Relaxed structures from a DFT study of Cl on O's site in amorphous In-Zn oxide (In:Zn = 1:1)

They can include metastable forms and reference structures, such as a clean host or a free molecule. Learned potentials proposed many of the starting structures, and made any amorphous part.

A periodic cell (ClIn36O89Zn36, charge +1), relaxed in r2SCAN:
162
Lattice="12.8171 0 0 0 12.8171 0 0 0 12.8171" pbc="T T T"
O 12.739 1.151 0.056
O 1.268 6.033 0.125
Zn 6.867 7.328 0.075
O 6.655 0.493 0.174
In 1.841 2.205 0.238
O 11.224 6.116 0.265
O 12.729 8.931 0.34
O 4.491 10.512 0.476
O 3.926 2.583 0.649
O 9.736 3.335 0.64
In 7.978 2.137 0.752
O 7.318 9.112 0.844
Zn 11.435 10.185 0.888
O 1.027 11.376 0.921
In 5.428 4.388 1.035
Zn 12.803 7.108 1.039
In 6.365 11.39 1.073
In 3.064 11.958 1.246
Zn 9.55 12.292 1.203
O 6.81 5.902 1.291
O 2.723 7.914 1.332
Zn 2.482 4.997 1.378
In 9.885 5.086 1.637
Zn 1.321 9.447 1.623
O 1.111 3.659 1.672
O 11.283 11.914 1.894
In 4.246 9.014 1.971
In 0.227 0.238 2.123
O 2.253 0.921 2.126
O 6.272 2.759 2.217
O 8.172 11.32 2.161
O 4.905 12.527 2.333
O 9.2 6.973 2.47
In 4.327 1.812 2.559
O 3.989 4.773 2.614
In 8.43 9.116 2.566
O 10.577 9.361 2.584
O 8.723 1.433 2.783
O 2.73 10.316 2.753
O 0.247 7.838 2.862
Zn 7.431 6.087 3.1
O 5.748 9.626 3.178
O 8.524 4.455 3.342
O 11.376 5.106 3.253
In 11.093 7.439 3.416
O 12.238 1.682 3.492
In 0.226 3.741 3.511
Zn 7.509 2.799 3.698
Zn 8.184 12.599 3.664
In 11.274 10.974 3.781
Zn 10.339 1.573 3.928
Zn 5.12 11.399 3.929
O 0.37 11.83 4.034
Zn 1.66 7.482 4.084
O 4.005 2.135 4.502
O 1.758 5.516 4.535
In 4.014 5.53 4.481
O 6.151 6.483 4.511
Zn 1.991 10.811 4.501
Zn 5.554 8.336 4.643
O 8.26 8.893 4.592
O 9.976 12.459 4.555
O 3.588 7.643 4.75
O 6.792 11.995 4.816
In 9.866 4.937 4.906
Zn 0.158 0.712 5.156
O 10.529 6.871 5.309
O 3.739 11.468 5.288
Zn 3.451 0.563 5.381
O 10.165 2.907 5.414
O 1.311 9.132 5.431
O 6.972 2.108 5.467
O 0.302 3.306 5.551
O 11.077 9.968 5.572
Zn 7.415 10.324 5.575
Zn 5.159 2.726 5.938
O 1.734 0.597 6.144
O 4.844 4.626 6.233
O 5.796 9.44 6.196
O 8.279 4.831 6.334
In 9.51 8.469 6.283
Zn 7.112 0.262 6.391
In 1.17 4.956 6.496
In 6.683 6.057 6.541
In 10.275 11.943 6.619
In 2.831 8.332 6.687
O 11.805 0.569 6.793
In 8.44 2.828 6.813
In 12.599 9.498 6.892
Zn 4.737 11.046 6.935
In 11.686 2.72 7.019
O 8.756 10.486 6.999
O 8.874 0.622 7.198
O 4.297 1.431 7.201
O 7.951 7.571 7.435
O 2.325 6.46 7.461
In 2.269 1.657 7.803
O 12.283 4.851 7.761
O 11.082 8.246 7.756
O 6.214 11.986 7.828
O 5.255 6.736 7.921
Zn 5.717 8.696 7.936
O 3.779 9.651 7.945
O 2.241 3.789 8
In 3.95 5.055 8.2
O 11.639 11.031 8.171
O 10.029 3.067 8.267
O 1.195 8.89 8.286
Zn 5.58 0.936 8.529
O 7.127 2.219 8.468
O 0.262 2.044 8.592
Zn 7.866 11.037 8.655
In 11.708 6.611 8.865
In 12.652 12.758 8.959
O 2.057 12.724 9.053
In 9.192 1.342 9.221
Zn 10.837 9.642 9.31
Zn 1.833 7.196 9.4
In 2.258 10.365 9.422
In 8.307 7.611 9.48
In 0.617 3.841 9.59
O 4.711 3.711 9.651
O 8.933 9.651 9.728
O 9.917 6.101 9.8
O 6.276 8.662 9.755
Zn 9.924 4.183 9.959
O 8.406 12.385 10.004
O 0.461 5.936 10.088
O 3.431 6.196 10.105
Zn 5.174 7.029 10.103
O 11.061 0.652 10.22
In 6.642 3.13 10.281
O 3.958 11.079 10.311
Cl 6.993 5.6 10.414
Zn 3.471 0.104 10.497
O 5.326 0.97 10.498
O 11.542 8.27 10.506
O 0.458 11.086 10.54
O 8.789 2.791 10.711
O 2.135 8.601 10.873
O 11.686 3.782 10.981
Zn 3.525 4.27 11.068
Zn 6.879 12.706 11.109
Zn 10.013 12.211 11.22
O 1.818 3.373 11.266
Zn 0.269 9.168 11.273
In 5.079 9.76 11.305
Zn 10.412 7.065 11.62
O 8.529 7.62 11.679
In 8.439 9.673 11.846
O 6.772 10.893 11.758
Zn 12.709 5.137 11.972
Zn 0.793 12.279 12.007
In 10.964 2.154 12.112
O 5.058 7.822 12.062
O 2.641 0.318 12.21
In 2.986 7.112 12.193
Zn 5.147 1.623 12.399
O 6.467 3.174 12.353
O 10.059 10.77 12.453
O 9.47 0.76 12.642
O 3.877 5.232 12.707

A periodic cell (ClIn36O89Zn36, charge +1), relaxed in HSE06:
162
Lattice="12.8171 0 0 0 12.8171 0 0 0 12.8171" pbc="T T T"
O 12.743 1.161 0.07
O 1.277 6.03 0.133
Zn 6.875 7.335 0.08
O 6.665 0.505 0.162
In 1.848 2.201 0.249
O 11.22 6.115 0.257
O 12.713 8.937 0.345
O 4.508 10.533 0.472
O 9.726 3.348 0.638
In 7.976 2.148 0.743
O 3.929 2.575 0.661
O 7.34 9.117 0.845
Zn 11.404 10.175 0.894
O 1.039 11.383 0.917
In 5.425 4.395 1.042
Zn 12.808 7.11 1.034
In 6.372 11.414 1.054
In 3.069 11.966 1.24
Zn 9.563 12.304 1.207
O 6.784 5.914 1.299
O 2.729 7.954 1.299
Zn 2.49 4.989 1.391
In 9.896 5.085 1.644
Zn 1.334 9.46 1.585
O 1.13 3.644 1.702
O 11.291 11.908 1.903
In 4.244 9.041 1.951
In 0.235 0.226 2.123
O 2.254 0.909 2.118
O 8.163 11.328 2.143
O 6.28 2.764 2.2
O 4.914 12.521 2.32
In 4.352 1.792 2.544
O 9.21 6.972 2.454
O 4.007 4.826 2.625
In 8.434 9.127 2.564
O 10.57 9.367 2.599
O 2.735 10.328 2.737
O 8.724 1.429 2.779
O 0.221 7.802 2.87
Zn 7.423 6.087 3.099
O 5.726 9.604 3.183
O 8.526 4.464 3.342
O 11.365 5.079 3.252
In 11.074 7.437 3.411
O 12.237 1.665 3.486
In 0.198 3.712 3.507
Zn 7.514 2.799 3.689
Zn 8.192 12.587 3.659
In 11.275 10.973 3.786
Zn 10.337 1.567 3.936
Zn 5.133 11.395 3.923
O 0.369 11.818 4.03
Zn 1.628 7.472 4.111
O 4.053 2.106 4.476
In 4.01 5.55 4.496
O 6.158 6.496 4.535
Zn 2.002 10.801 4.49
O 1.777 5.53 4.583
O 8.293 8.913 4.582
O 9.982 12.451 4.559
Zn 5.518 8.34 4.662
O 3.576 7.648 4.785
O 6.806 11.983 4.818
In 9.857 4.93 4.903
Zn 0.154 0.687 5.156
O 10.505 6.864 5.287
O 3.747 11.477 5.28
Zn 3.454 0.573 5.393
O 10.163 2.91 5.417
O 1.296 9.135 5.437
O 6.983 2.115 5.473
O 0.278 3.335 5.544
O 11.084 9.976 5.574
Zn 7.421 10.31 5.588
Zn 5.159 2.734 5.929
O 1.736 0.648 6.132
O 4.827 4.633 6.228
O 5.812 9.427 6.219
O 8.273 4.815 6.326
In 9.52 8.468 6.275
Zn 7.118 0.266 6.384
In 1.176 4.947 6.513
In 6.704 6.061 6.542
In 10.277 11.948 6.619
In 2.787 8.326 6.697
O 11.801 0.571 6.791
In 8.445 2.825 6.816
In 12.591 9.506 6.894
Zn 4.742 11.029 6.926
In 11.689 2.72 7.013
O 8.775 10.49 7
O 8.881 0.619 7.21
O 4.284 1.454 7.207
O 7.993 7.549 7.433
O 2.333 6.455 7.48
O 11.098 8.232 7.736
In 2.261 1.661 7.806
O 12.289 4.856 7.76
O 6.207 12.001 7.819
O 3.763 9.635 7.931
O 2.242 3.788 8.014
O 5.303 6.688 7.954
Zn 5.649 8.664 7.952
In 3.958 5.049 8.2
O 11.646 11.035 8.165
O 10.036 3.059 8.256
O 1.187 8.895 8.273
Zn 5.579 0.959 8.526
O 7.133 2.231 8.471
O 0.257 2.051 8.584
Zn 7.877 11.062 8.643
In 11.694 6.6 8.858
O 2.036 12.733 9.045
In 12.648 12.762 8.954
In 9.197 1.351 9.222
Zn 10.826 9.627 9.288
Zn 1.831 7.163 9.411
In 2.24 10.329 9.435
In 8.292 7.626 9.475
In 0.614 3.826 9.6
O 4.737 3.735 9.656
O 8.927 9.657 9.725
O 9.91 6.102 9.79
O 6.266 8.653 9.758
Zn 9.939 4.177 9.951
O 8.399 12.407 10.004
O 0.44 5.916 10.08
O 3.439 6.186 10.115
Zn 5.193 6.999 10.133
O 11.063 0.65 10.209
In 6.661 3.162 10.272
O 3.923 11.038 10.325
Zn 3.453 0.073 10.493
O 5.296 0.952 10.492
Cl 7.028 5.61 10.474
O 11.54 8.261 10.487
O 0.471 11.081 10.541
O 8.781 2.799 10.693
O 2.113 8.567 10.867
O 11.69 3.765 10.991
Zn 3.519 4.271 11.067
Zn 6.859 12.708 11.097
Zn 9.993 12.238 11.226
O 1.819 3.359 11.269
Zn 0.255 9.161 11.275
In 5.087 9.757 11.307
Zn 10.402 7.062 11.607
O 8.53 7.644 11.664
In 8.437 9.684 11.839
O 6.769 10.89 11.753
Zn 12.706 5.153 11.967
Zn 0.806 12.282 12.007
In 10.978 2.163 12.137
O 5.049 7.833 12.068
O 2.646 0.321 12.215
In 2.989 7.102 12.197
O 6.468 3.182 12.343
Zn 5.155 1.644 12.377
O 10.043 10.782 12.45
O 9.487 0.783 12.652
O 3.88 5.226 12.712

A periodic cell (In36O90Zn36), relaxed in r2SCAN:
162
Lattice="12.8171 0 0 0 12.8171 0 0 0 12.8171" pbc="T T T"
O 12.797 1.136 0.111
O 1.247 6.049 0.192
Zn 6.892 7.324 0.153
In 1.907 2.189 0.258
In 7.975 2.307 0.306
O 11.206 6.141 0.275
O 12.691 8.987 0.387
O 4.568 10.504 0.507
O 4.002 2.582 0.59
O 9.781 3.358 0.607
O 7.388 9.122 0.815
Zn 11.326 10.234 0.881
In 5.424 4.427 1.013
O 1.068 11.377 0.968
In 6.442 11.518 0.968
Zn 12.775 7.164 1.054
In 3.123 11.944 1.233
O 6.869 5.864 1.316
O 2.735 7.965 1.335
Zn 2.477 5.001 1.401
Zn 9.575 12.712 1.506
Zn 1.333 9.467 1.638
O 1.144 3.629 1.694
In 9.899 5.089 1.664
O 11.284 11.95 1.914
O 6.414 2.757 2.036
In 4.282 9.018 2.016
O 2.338 0.908 2.128
O 8.187 11.402 2.138
In 0.296 0.215 2.171
O 5.009 12.514 2.298
In 4.486 1.776 2.454
O 9.205 6.987 2.49
O 4.02 4.806 2.598
In 8.405 9.197 2.583
O 10.558 9.391 2.6
O 8.875 1.348 2.82
O 2.781 10.337 2.776
O 0.242 7.857 2.902
Zn 7.468 6.085 3.135
O 5.814 9.588 3.208
O 8.572 4.441 3.349
O 11.396 5.102 3.267
In 11.077 7.471 3.435
O 12.286 1.662 3.523
In 0.248 3.74 3.529
Zn 7.603 2.739 3.561
In 11.306 10.959 3.807
Zn 8.203 12.577 3.755
Zn 5.166 11.376 3.913
Zn 10.405 1.552 4.046
Zn 1.665 7.488 4.119
O 0.409 11.797 4.068
O 4.153 2.146 4.389
In 4.061 5.543 4.48
O 6.183 6.478 4.519
Zn 2.05 10.771 4.547
O 1.792 5.507 4.556
O 8.291 8.934 4.608
O 10.015 12.425 4.623
O 3.618 7.649 4.659
Zn 5.609 8.332 4.705
In 9.883 4.938 4.931
O 6.795 12.001 4.861
Zn 0.169 0.673 5.189
Zn 3.492 0.63 5.293
O 10.534 6.872 5.324
O 3.777 11.533 5.26
O 7.049 2.103 5.402
O 10.199 2.915 5.471
O 1.405 9.1 5.509
O 0.257 3.34 5.572
O 11.128 9.93 5.595
Zn 7.42 10.328 5.621
Zn 5.236 2.736 5.875
O 1.793 0.728 6.073
O 4.877 4.605 6.24
O 5.776 9.511 6.222
O 8.282 4.85 6.349
In 9.512 8.465 6.314
Zn 7.111 0.277 6.433
In 1.149 4.954 6.514
In 6.656 6.068 6.594
In 3.016 8.229 6.692
In 10.289 11.942 6.688
O 11.837 0.556 6.826
In 8.454 2.842 6.813
In 12.636 9.45 6.928
O 8.774 10.495 7.02
Zn 4.725 11.132 6.956
O 4.326 1.475 7.147
In 11.701 2.708 7.086
O 8.875 0.647 7.242
O 4.919 6.983 7.446
O 7.896 7.607 7.401
O 2.213 6.468 7.492
In 2.298 1.657 7.804
O 12.279 4.825 7.827
O 11.084 8.214 7.77
O 3.706 9.751 7.91
O 6.207 12.059 7.881
O 2.257 3.796 8.007
Zn 5.678 8.743 7.974
In 3.944 5.148 8.172
O 11.611 11.007 8.221
O 10.032 3.041 8.33
O 1.134 8.856 8.392
Zn 5.593 1.151 8.538
O 7.159 2.372 8.51
O 0.291 2.027 8.633
Zn 7.845 11.001 8.669
In 11.711 6.608 8.916
O 2.037 12.685 9.005
In 12.631 12.74 9.023
In 9.107 1.378 9.294
Zn 10.747 9.59 9.319
Zn 1.826 7.208 9.431
In 2.228 10.329 9.427
O 6.787 5.768 9.536
In 8.165 7.381 9.473
In 0.665 3.84 9.612
O 4.725 3.77 9.591
O 8.829 9.508 9.668
O 9.909 6.044 9.828
O 6.162 8.596 9.78
Zn 10.02 4.142 10.004
O 8.393 12.373 10.009
In 6.79 3.762 10.092
O 0.474 5.923 10.139
O 3.482 6.232 10.085
O 11.03 0.683 10.27
Zn 5.329 6.838 10.281
O 5.168 0.882 10.408
O 3.872 10.996 10.425
Zn 3.397 0.035 10.479
O 11.503 8.233 10.528
O 0.444 11.098 10.572
O 8.722 2.881 10.79
O 2.079 8.575 10.939
Zn 6.734 12.657 10.947
O 11.744 3.761 11.022
Zn 3.543 4.287 11.031
O 1.877 3.334 11.265
Zn 0.206 9.176 11.303
In 5.073 9.692 11.338
Zn 9.971 12.21 11.281
Zn 10.336 7.04 11.623
O 8.416 7.49 11.646
O 6.772 10.877 11.712
In 8.429 9.598 11.773
Zn 12.696 5.181 11.999
Zn 5.158 1.819 12.104
In 11.083 2.118 12.149
O 6.396 3.428 12.137
O 5.087 7.749 12.132
Zn 0.808 12.247 12.051
O 2.632 0.296 12.219
In 2.966 7.122 12.219
O 10.143 10.61 12.238
O 9.52 0.784 12.649
O 3.84 5.236 12.695
O 6.65 0.622 12.793

A periodic cell (ClIn36O89Zn36, charge -1), relaxed in r2SCAN:
162
Lattice="12.8171 0 0 0 12.8171 0 0 0 12.8171" pbc="T T T"
O 12.761 1.113 0.11
O 1.28 6.072 0.146
Zn 6.863 7.292 0.066
In 1.883 2.181 0.202
In 8.007 2.324 0.175
O 11.201 6.107 0.252
O 3.996 2.586 0.521
O 12.724 8.983 0.452
O 4.561 10.761 0.483
O 9.795 3.315 0.678
In 5.502 4.418 0.914
O 7.444 8.991 0.895
Zn 12.766 7.135 1.036
Zn 11.405 10.265 0.986
O 1.021 11.388 1.019
In 6.401 11.727 1.048
O 6.968 5.823 1.245
Zn 2.521 4.963 1.324
In 3.082 12.024 1.292
O 1.122 3.65 1.609
O 2.704 7.795 1.639
Zn 9.542 12.706 1.569
In 9.887 5.083 1.668
In 4.361 9.034 1.738
Zn 1.357 9.463 1.702
O 6.421 2.773 1.978
O 11.25 11.966 1.993
O 2.293 0.987 2.133
In 0.251 0.255 2.172
O 8.145 11.376 2.171
O 4.981 12.647 2.396
In 4.436 1.927 2.457
O 4.07 4.658 2.541
O 9.23 6.957 2.543
In 8.361 9.175 2.688
O 10.537 9.387 2.677
O 2.834 10.348 2.731
O 8.847 1.295 2.896
O 0.216 7.781 2.902
Zn 7.464 6.078 3.091
O 5.751 9.56 3.172
O 11.393 5.074 3.271
O 8.543 4.429 3.398
O 12.26 1.688 3.523
Zn 7.587 2.711 3.511
In 0.286 3.74 3.488
Zn 1.948 7.222 3.504
In 11.085 7.454 3.491
Zn 8.194 12.521 3.829
In 11.31 10.961 3.867
Zn 5.141 11.338 3.886
Zn 10.397 1.516 4.073
O 0.394 11.848 4.06
O 4.087 2.254 4.409
O 1.799 5.327 4.376
In 4.039 5.37 4.438
O 6.13 6.468 4.438
Zn 2.047 10.834 4.496
Zn 5.403 8.32 4.635
O 3.532 7.504 4.689
O 8.229 8.845 4.709
O 9.999 12.401 4.681
In 9.92 4.891 4.914
O 6.78 11.895 4.892
Zn 0.132 0.688 5.217
O 3.762 11.585 5.23
Zn 3.471 0.679 5.27
O 7 2.069 5.379
O 10.508 6.833 5.376
O 10.166 2.879 5.491
O 0.213 3.323 5.546
O 1.318 9.359 5.566
O 11.04 9.945 5.648
Zn 7.309 10.222 5.738
Zn 5.215 2.727 5.921
O 1.774 0.771 6.065
O 4.871 4.611 6.236
O 5.653 9.383 6.237
Zn 7.046 0.209 6.446
O 8.303 4.833 6.431
In 1.161 4.919 6.439
In 9.497 8.438 6.374
In 6.555 6.073 6.461
In 2.773 8.255 6.572
In 10.217 11.867 6.743
In 8.422 2.722 6.78
O 11.788 0.536 6.853
Zn 4.649 11.09 6.917
In 12.595 9.515 6.966
In 11.691 2.711 7.098
O 8.672 10.39 7.141
O 8.838 0.585 7.22
O 4.306 1.47 7.152
O 2.191 6.45 7.384
O 5.005 6.922 7.564
O 8.072 7.266 7.621
O 12.267 4.838 7.748
In 2.292 1.664 7.814
O 11.06 8.245 7.799
O 3.552 9.716 7.848
O 6.1 12.026 7.845
O 2.262 3.807 7.976
Zn 5.3 8.729 8.098
O 11.607 11.006 8.245
O 9.988 3.051 8.321
In 3.9 5.245 8.264
Zn 8.531 5.337 8.378
O 1.061 8.77 8.424
Zn 5.561 1.09 8.55
O 7.175 2.221 8.535
O 0.279 2.053 8.631
Zn 7.617 10.883 8.8
In 11.7 6.598 8.851
O 1.999 12.679 9.001
In 12.625 12.756 9.006
In 9.097 1.322 9.282
Zn 10.813 9.602 9.402
O 4.779 3.808 9.544
Zn 1.712 7.19 9.47
In 2.171 10.264 9.465
In 0.717 3.859 9.603
In 7.905 7.862 9.627
O 6.329 9.346 9.56
O 9.898 5.934 9.716
In 6.856 3.895 9.921
O 8.961 9.664 9.875
O 8.341 12.351 10.013
Zn 10.114 4.04 10.125
O 0.35 5.884 10.139
O 3.161 6.108 10.118
O 11.021 0.625 10.243
O 5.119 0.809 10.407
O 3.854 10.955 10.37
O 11.548 8.181 10.531
Zn 3.346 12.802 10.495
Cl 6.07 6.445 10.629
O 0.422 11.06 10.585
O 8.946 2.697 10.911
Zn 3.579 4.319 11.002
O 2.056 8.595 10.995
Zn 6.727 12.653 10.984
O 11.817 3.688 11.068
O 1.945 3.284 11.21
Zn 9.931 12.176 11.263
Zn 0.187 9.165 11.368
In 5.142 9.798 11.371
Zn 10.371 7.033 11.585
O 8.531 7.586 11.658
O 6.862 10.916 11.893
Zn 5.149 1.893 11.996
O 6.451 3.437 11.983
Zn 12.714 5.15 12.016
In 8.552 9.672 12.035
In 11.029 2.054 12.136
Zn 0.76 12.212 12.073
O 2.566 0.272 12.218
In 3.029 7.106 12.15
O 10.313 10.637 12.28
O 4.901 8.138 12.637
O 9.5 0.697 12.691
O 3.899 5.262 12.687
O 6.623 0.709 12.767

A periodic cell (ClIn36O89Zn36, charge -1), relaxed in HSE06:
162
Lattice="12.8171 0 0 0 12.8171 0 0 0 12.8171" pbc="T T T"
O 12.775 1.115 0.122
In 8.041 2.342 0.124
O 1.279 6.072 0.098
Zn 6.876 7.285 0.06
O 11.195 6.106 0.228
In 1.904 2.161 0.256
O 12.704 8.985 0.448
O 4.568 10.777 0.495
O 4.018 2.578 0.56
O 9.803 3.321 0.693
In 5.497 4.416 0.948
O 7.481 8.977 0.88
Zn 12.774 7.133 1.019
Zn 11.374 10.262 0.983
O 1.018 11.386 1.014
In 6.399 11.745 1.04
Zn 2.525 4.973 1.323
O 6.909 5.852 1.276
In 3.076 12.021 1.299
O 1.156 3.646 1.646
Zn 9.537 12.725 1.592
In 9.945 5.066 1.702
O 2.676 7.805 1.659
In 4.328 9.044 1.732
Zn 1.346 9.468 1.685
O 6.413 2.791 2.008
O 11.245 11.964 1.996
O 2.287 0.965 2.144
In 0.246 0.242 2.17
O 8.123 11.387 2.172
O 4.989 12.64 2.389
In 4.473 1.9 2.47
O 9.261 6.944 2.505
O 4.07 4.723 2.564
In 8.364 9.2 2.673
O 10.526 9.409 2.691
O 2.822 10.359 2.722
O 8.852 1.302 2.92
O 0.182 7.749 2.895
Zn 7.482 6.082 3.096
O 5.716 9.539 3.162
O 11.412 5.037 3.31
O 8.573 4.452 3.428
O 12.263 1.686 3.513
Zn 7.613 2.736 3.515
In 0.305 3.72 3.512
Zn 1.926 7.224 3.514
In 11.062 7.478 3.481
Zn 8.196 12.523 3.839
In 11.304 10.981 3.872
Zn 5.148 11.329 3.879
Zn 10.406 1.527 4.087
O 0.381 11.858 4.052
O 4.099 2.209 4.406
O 1.791 5.337 4.4
In 4.032 5.412 4.454
O 6.151 6.482 4.469
Zn 2.039 10.854 4.496
Zn 5.389 8.321 4.646
O 3.509 7.52 4.729
O 8.235 8.885 4.682
O 10.002 12.411 4.688
O 6.776 11.911 4.899
In 9.941 4.911 4.954
Zn 0.158 0.721 5.218
O 3.774 11.564 5.226
Zn 3.479 0.66 5.299
O 10.444 6.877 5.334
O 7.016 2.096 5.408
O 10.178 2.9 5.502
O 0.331 3.221 5.557
O 1.274 9.381 5.556
O 11.029 9.974 5.646
Zn 7.301 10.234 5.733
Zn 5.209 2.736 5.909
O 1.786 0.66 6.108
O 4.857 4.622 6.219
O 5.665 9.373 6.253
In 1.155 4.917 6.433
In 9.479 8.469 6.362
Zn 7.05 0.229 6.455
O 8.316 4.833 6.459
In 6.575 6.049 6.469
In 2.684 8.276 6.581
In 10.224 11.886 6.741
In 8.435 2.73 6.806
O 11.792 0.555 6.859
Zn 4.654 11.07 6.917
In 12.568 9.539 6.962
In 11.7 2.749 7.075
O 8.674 10.412 7.128
O 8.849 0.592 7.229
O 4.294 1.505 7.168
O 12.116 4.967 7.429
O 2.233 6.431 7.369
O 8.095 7.274 7.636
O 5.107 6.852 7.661
In 2.271 1.677 7.785
O 11.049 8.254 7.768
O 3.535 9.697 7.845
O 6.088 12.047 7.841
O 2.234 3.812 7.999
Zn 5.267 8.7 8.09
O 11.607 11.012 8.241
O 10.01 3.031 8.323
In 3.899 5.237 8.266
Zn 8.533 5.354 8.418
O 1.067 8.742 8.363
Zn 5.548 1.117 8.572
O 0.25 2.105 8.61
O 7.193 2.215 8.562
In 11.668 6.561 8.745
Zn 7.612 10.908 8.786
O 1.962 12.769 9.033
In 12.619 12.778 8.972
In 9.112 1.32 9.288
Zn 1.677 7.134 9.45
Zn 10.786 9.567 9.376
O 4.792 3.817 9.536
In 2.153 10.194 9.484
In 7.83 7.895 9.61
O 6.285 9.372 9.556
In 0.806 3.766 9.702
O 9.957 5.878 9.719
In 6.851 3.934 9.903
O 8.935 9.665 9.854
O 0.311 5.783 10.006
O 8.344 12.362 10.02
Zn 10.177 3.996 10.118
O 3.133 6.069 10.124
O 11.043 0.605 10.236
O 5.109 0.798 10.429
O 3.796 10.931 10.394
O 11.561 8.143 10.481
Zn 3.326 12.796 10.5
O 0.453 11.035 10.578
Cl 6.033 6.492 10.679
O 9.032 2.66 10.936
Zn 3.626 4.316 11.021
O 2.013 8.532 10.958
Zn 6.734 12.663 10.992
O 11.874 3.645 11.094
O 2.036 3.213 11.249
Zn 9.937 12.185 11.271
Zn 0.154 9.155 11.364
In 5.13 9.822 11.379
Zn 10.353 7.004 11.523
O 8.522 7.595 11.607
O 6.854 10.917 11.899
Zn 5.172 1.894 12.02
O 6.471 3.444 11.977
Zn 12.677 5.198 11.97
In 8.539 9.668 12.006
In 3.034 7.09 12.123
Zn 0.785 12.206 12.065
O 2.581 0.267 12.246
In 11.045 2.043 12.156
O 10.294 10.62 12.265
O 4.843 8.175 12.634
O 9.525 0.697 12.709
O 3.913 5.265 12.702
O 6.66 0.724 12.778

A periodic cell (In36O90Zn36), relaxed in r2SCAN:
162
Lattice="12.8171 0 0 0 12.8171 0 0 0 12.8171" pbc="T T T"
O 12.79 1.125 0.178
In 1.914 2.177 0.239
O 1.228 6.054 0.241
O 11.095 6.185 0.211
In 7.952 2.311 0.309
Zn 6.821 7.329 0.257
O 12.674 9.034 0.415
O 4.506 10.665 0.525
O 3.995 2.601 0.627
O 9.749 3.362 0.656
O 7.438 9.086 0.88
Zn 11.301 10.27 0.936
In 5.47 4.459 1.033
Zn 12.692 7.195 1.006
In 6.397 11.629 1.004
O 1.022 11.393 1.085
O 7.02 5.8 1.341
In 3.078 11.978 1.344
Zn 2.502 4.964 1.381
O 2.665 7.814 1.601
Zn 9.515 12.697 1.593
O 1.153 3.611 1.659
In 9.805 5.141 1.651
Zn 1.301 9.457 1.725
In 4.333 8.985 1.831
O 6.443 2.782 2.046
O 11.252 11.983 1.991
In 0.266 0.277 2.234
O 2.327 0.94 2.207
O 8.112 11.417 2.212
O 5.004 12.569 2.395
In 4.509 1.817 2.483
O 9.187 7.031 2.544
O 4.063 4.875 2.574
In 8.38 9.226 2.677
O 10.549 9.405 2.673
O 2.808 10.311 2.797
O 8.825 1.311 2.896
O 0.238 7.825 2.888
O 11.414 5.165 3.122
Zn 7.526 6.078 3.23
O 5.732 9.576 3.213
In 0.281 3.798 3.506
O 8.642 4.444 3.469
Zn 1.947 7.164 3.48
In 11.092 7.448 3.456
O 12.278 1.735 3.591
Zn 7.632 2.762 3.585
In 11.293 10.97 3.872
Zn 8.119 12.57 3.878
Zn 5.101 11.348 3.976
Zn 10.394 1.497 4.06
O 0.392 11.861 4.134
O 4.103 2.341 4.378
O 1.827 5.284 4.465
In 4.085 5.362 4.53
Zn 2.026 10.767 4.535
O 6.183 6.428 4.566
O 3.559 7.493 4.603
Zn 5.531 8.282 4.663
O 8.188 8.942 4.693
O 9.976 12.409 4.686
In 10.173 4.805 4.93
O 6.717 11.973 4.975
Zn 3.276 0.815 5.189
Zn 0.105 0.62 5.272
O 10.54 6.833 5.344
O 3.649 11.749 5.279
O 6.972 2.079 5.415
O 10.083 2.764 5.52
O 12.409 3.947 5.505
O 1.349 9.346 5.681
O 11.102 9.969 5.666
Zn 7.256 10.276 5.793
O 1.639 1.517 5.859
Zn 5.194 2.701 5.924
O 5.551 9.451 6.221
O 4.912 4.588 6.338
In 9.531 8.493 6.287
O 8.417 4.862 6.443
In 1.067 5.021 6.512
In 2.92 8.214 6.499
Zn 6.926 0.225 6.624
In 6.601 6.065 6.639
In 8.383 2.761 6.795
In 10.197 11.931 6.753
O 11.803 0.552 6.892
Zn 4.56 11.188 6.965
In 11.65 2.729 7.13
In 12.6 9.512 7.051
O 8.716 10.443 7.092
O 4.244 1.483 7.2
O 8.774 0.621 7.311
O 4.86 7.016 7.419
O 2.111 6.553 7.453
O 8.1 7.427 7.462
In 2.21 1.72 7.816
O 11.032 8.233 7.804
O 3.439 9.76 7.838
O 6.119 11.846 7.916
O 2.239 3.88 7.984
O 12.3 4.865 8
Zn 9.005 5.603 8.107
Zn 5.221 8.831 8.086
In 3.906 5.292 8.258
O 11.51 11.035 8.308
O 9.963 3.095 8.353
O 7.135 2.438 8.56
O 0.228 2.093 8.664
O 0.86 8.795 8.689
Zn 7.695 10.961 8.731
Zn 5.236 1.918 8.765
O 1.941 12.714 8.943
O 7.16 5.594 9.033
In 11.824 6.743 9.002
In 12.556 12.771 9.102
In 9.016 1.39 9.336
Zn 10.596 9.579 9.333
Zn 1.837 7.23 9.513
In 2.137 10.291 9.49
O 4.801 3.782 9.555
In 7.634 7.619 9.558
In 0.699 3.913 9.657
O 9.984 5.922 9.728
O 5.951 8.787 9.799
O 8.694 9.533 9.755
In 6.889 3.89 10.149
Zn 10.185 4.032 10.139
O 3.324 6.15 10.136
O 8.306 12.389 10.054
O 10.953 0.712 10.323
O 0.449 5.969 10.288
O 5.045 0.932 10.421
O 3.83 11.002 10.365
Zn 3.3 0.024 10.474
O 11.373 8.264 10.593
O 0.407 11.127 10.626
O 8.74 2.898 10.854
Zn 6.574 12.626 10.881
Zn 3.563 4.334 11.018
O 11.826 3.692 11.148
O 2.099 8.62 11.084
O 1.985 3.224 11.186
Zn 0.144 9.169 11.315
Zn 9.861 12.226 11.322
In 4.962 9.71 11.42
Zn 10.165 7.038 11.558
O 8.239 7.453 11.598
O 6.706 10.89 11.784
In 8.38 9.62 11.873
Zn 5.115 1.859 12.111
O 6.384 3.474 12.128
Zn 12.639 5.209 12.076
Zn 0.783 12.208 12.145
In 2.995 7.091 12.248
O 2.592 0.272 12.254
In 11.068 2.079 12.259
O 10.104 10.632 12.292
O 9.485 0.773 12.731
O 3.876 5.234 12.709
O 4.948 8.013 12.695
O 6.604 0.667 12.758
